Relaxed structures from a DFT study of the C54 TiSi2(001) / one sheet of graphene / bcc Mo(110) junction

They can include metastable forms and reference structures, such as a clean host or a free molecule. Learned potentials proposed many of the starting structures, and made any amorphous part.

One of the parted halves (C56Si70Ti35), relaxed in r2SCAN+rVV10 with the first 42 atoms held:
161
Lattice="12.7995 0 0 6.231 11.1944 0 0 0 37" pbc="T T F"
Ti 6.4 0 6.504
Si 9.162 0.537 6.5
Si 11.841 1.062 6.5
Ti 1.804 1.599 6.504
Si 4.567 2.137 6.5
Si 7.246 2.661 6.5
Ti 10.009 3.198 6.504
Si 12.771 3.736 6.5
Si 2.651 4.26 6.5
Ti 5.413 4.798 6.504
Si 8.176 5.335 6.5
Si 10.855 5.859 6.5
Ti 13.617 6.397 6.504
Si 16.38 6.934 6.5
Si 6.259 7.459 6.5
Ti 9.022 7.996 6.504
Si 11.785 8.533 6.5
Si 14.463 9.058 6.5
Ti 17.226 9.595 6.504
Si 7.189 10.133 6.5
Si 9.868 10.657 6.5
Ti 0 0 8.611
Si 2.763 0.537 8.615
Si 5.441 1.062 8.615
Ti 8.204 1.599 8.611
Si 10.967 2.137 8.615
Si 13.646 2.661 8.615
Ti 3.609 3.198 8.611
Si 6.371 3.736 8.615
Si 9.05 4.26 8.615
Ti 11.813 4.798 8.611
Si 14.576 5.335 8.615
Si 4.455 5.859 8.615
Ti 7.218 6.397 8.611
Si 9.98 6.934 8.615
Si 12.659 7.459 8.615
Ti 15.422 7.996 8.611
Si 5.385 8.533 8.615
Si 8.064 9.058 8.615
Ti 10.826 9.595 8.611
Si 13.589 10.133 8.615
Si 16.268 10.657 8.615
Ti 10.509 0.796 10.723
Si 13.252 1.346 10.732
Si 3.13 1.88 10.715
Ti 5.908 2.402 10.737
Si 8.678 2.924 10.724
Si 11.317 3.477 10.742
Ti 14.094 4.004 10.721
Si 6.719 5.05 10.713
Ti 9.506 5.605 10.742
Si 15.007 6.606 10.733
Ti 4.926 7.187 10.747
Ti 13.118 8.797 10.739
Ti 8.529 10.398 10.726
Si 11.324 10.957 10.691
Si 7.756 0.234 10.795
Si 4.065 4.553 10.791
Si 12.269 6.155 10.756
Si 7.724 7.743 10.808
Si 10.319 8.248 10.755
Si 15.864 9.366 10.758
Si 5.775 9.832 10.775
Si 1.381 0.302 12.808
Ti 4.098 0.798 12.786
Si 9.562 1.877 12.829
Si 2.237 2.943 12.825
Ti 7.694 3.965 12.802
Si 13.157 5.035 12.826
Si 14.053 7.599 12.752
Si 16.845 8.327 12.796
Si 9.612 9.483 12.827
Si 12.08 9.956 12.817
Si 17.666 10.978 12.835
Si 6.877 1.357 12.869
Ti 12.291 2.415 12.856
Si 4.941 3.426 12.87
Si 10.457 4.598 12.874
Si 5.93 6.062 12.872
Si 8.442 6.474 12.904
Ti 11.361 7.283 12.919
Ti 15.932 5.664 13.004
Ti 6.701 8.751 13.013
Ti 14.908 10.32 13.022
Si 8.984 8.045 14.602
Si 13.149 8.85 14.711
Si 15.517 7.865 14.771
Si 9.191 0.737 14.942
Si 11.759 0.982 14.943
Ti 1.775 1.602 14.935
Ti 10.101 3.226 14.926
Si 12.836 3.85 14.914
Si 2.613 4.081 14.933
Si 5.193 7.152 14.893
Ti 17.318 9.668 14.945
Si 7.103 10.428 14.92
Ti 6.358 0.113 15.009
Si 4.457 2.087 14.955
Si 7.381 2.606 14.996
Ti 5.484 4.605 15.033
Ti 13.471 6.343 14.971
Si 10.742 5.905 15.051
Si 9.911 10.842 15.058
Si 8.067 4.919 15.167
Ti 11.078 8.459 16.072
C 13.898 8.097 18.04
C 12.512 8.363 18.027
C 12.03 9.702 17.985
C 12.94 10.784 18.02
C 14.37 6.768 18.09
C 14.788 9.169 18.096
C 10.649 9.97 18.12
C 14.312 10.506 18.113
C 3.945 0.108 18.212
C 6.227 0.911 18.161
C 4.845 1.175 18.212
C 3.419 5.171 18.249
C 13.465 5.693 18.161
C 12.09 5.958 18.228
C 15.745 6.499 18.191
C 11.611 7.291 18.15
C 10.23 7.559 18.223
C 9.75 8.897 18.2
C 16.162 8.897 18.206
C 2.575 0.371 18.295
C 8.973 0.375 18.299
C 2.096 1.701 18.294
C 7.123 1.974 18.346
C 4.371 2.501 18.283
C 2.997 2.772 18.279
C 5.272 3.571 18.345
C 2.52 4.1 18.256
C 13.944 4.367 18.265
C 4.795 4.902 18.339
C 16.641 7.568 18.266
C 8.374 9.168 18.33
C 17.058 9.969 18.307
C 10.347 0.104 18.372
C 12.621 0.901 18.426
C 8.495 1.702 18.402
C 13.519 1.972 18.362
C 6.646 3.3 18.445
C 13.045 3.302 18.361
C 11.671 3.574 18.433
C 11.194 4.902 18.402
C 5.691 5.972 18.446
C 9.333 6.492 18.412
C 5.211 7.299 18.402
C 7.484 8.099 18.427
C 6.11 8.368 18.427
C 5.633 9.697 18.387
C 7.904 10.495 18.357
C 6.531 10.768 18.415
C 11.245 1.171 18.453
C 10.77 2.502 18.479
C 9.393 2.771 18.505
C 9.816 5.172 18.49
C 7.064 5.699 18.544
C 7.964 6.767 18.485
C 8.917 4.102 18.561
C 7.54 4.369 18.561

One of the parted halves (Mo105), relaxed in r2SCAN+rVV10 with the first 42 atoms held:
105
Lattice="12.7995 0 0 6.231 11.1944 0 0 0 37" pbc="T T F"
Mo 8.33 0.071 27.164
Mo 0.703 0.604 27.164
Mo 5.876 1.137 27.164
Mo 11.049 1.671 27.164
Mo 3.422 2.204 27.164
Mo 8.595 2.737 27.164
Mo 13.767 3.27 27.164
Mo 6.141 3.803 27.164
Mo 11.313 4.336 27.164
Mo 3.687 4.869 27.164
Mo 8.859 5.402 27.164
Mo 14.032 5.935 27.164
Mo 6.405 6.468 27.164
Mo 11.578 7.001 27.164
Mo 16.751 7.534 27.164
Mo 9.124 8.067 27.164
Mo 14.297 8.6 27.164
Mo 6.67 9.133 27.164
Mo 11.843 9.667 27.164
Mo 17.015 10.2 27.164
Mo 9.388 10.733 27.164
Mo 4.517 0.338 29.416
Mo 9.69 0.871 29.416
Mo 2.063 1.404 29.416
Mo 7.235 1.937 29.416
Mo 12.408 2.47 29.416
Mo 4.781 3.003 29.416
Mo 9.954 3.536 29.416
Mo 2.327 4.069 29.416
Mo 7.5 4.602 29.416
Mo 12.673 5.135 29.416
Mo 5.046 5.669 29.416
Mo 10.219 6.202 29.416
Mo 15.391 6.735 29.416
Mo 7.765 7.268 29.416
Mo 12.937 7.801 29.416
Mo 5.311 8.334 29.416
Mo 10.483 8.867 29.416
Mo 15.656 9.4 29.416
Mo 8.029 9.933 29.416
Mo 13.202 10.466 29.416
Mo 18.375 10.999 29.416
Mo 4.515 0.337 20.493
Mo 9.688 0.87 20.492
Mo 2.061 1.404 20.493
Mo 7.234 1.936 20.493
Mo 12.407 2.469 20.492
Mo 4.78 3.002 20.493
Mo 9.953 3.536 20.493
Mo 2.326 4.068 20.493
Mo 7.499 4.601 20.492
Mo 12.672 5.135 20.494
Mo 5.044 5.668 20.493
Mo 10.217 6.201 20.492
Mo 15.39 6.733 20.493
Mo 7.764 7.267 20.493
Mo 12.936 7.8 20.493
Mo 5.309 8.333 20.493
Mo 10.482 8.866 20.493
Mo 15.654 9.399 20.493
Mo 8.028 9.933 20.493
Mo 13.2 10.465 20.492
Mo 18.373 10.999 20.492
Mo 8.33 0.071 22.657
Mo 0.702 0.604 22.658
Mo 5.876 1.137 22.658
Mo 11.048 1.67 22.657
Mo 3.421 2.203 22.658
Mo 8.594 2.736 22.657
Mo 13.767 3.269 22.658
Mo 6.14 3.802 22.657
Mo 11.312 4.336 22.658
Mo 3.686 4.868 22.658
Mo 8.858 5.402 22.657
Mo 14.031 5.934 22.658
Mo 6.404 6.468 22.657
Mo 11.577 7.001 22.658
Mo 16.75 7.534 22.657
Mo 9.123 8.067 22.658
Mo 14.296 8.6 22.658
Mo 6.669 9.133 22.657
Mo 11.842 9.666 22.658
Mo 17.014 10.199 22.657
Mo 9.387 10.732 22.658
Mo 4.516 0.338 24.913
Mo 9.689 0.871 24.913
Mo 2.062 1.404 24.913
Mo 7.235 1.937 24.913
Mo 12.408 2.47 24.913
Mo 4.781 3.003 24.913
Mo 9.954 3.536 24.913
Mo 2.327 4.069 24.913
Mo 7.5 4.602 24.913
Mo 12.672 5.135 24.913
Mo 5.046 5.668 24.913
Mo 10.218 6.201 24.913
Mo 15.391 6.734 24.913
Mo 7.764 7.267 24.913
Mo 12.937 7.801 24.913
Mo 5.31 8.334 24.913
Mo 10.483 8.867 24.913
Mo 15.656 9.4 24.913
Mo 8.029 9.933 24.913
Mo 13.202 10.466 24.913
Mo 18.374 10.999 24.913
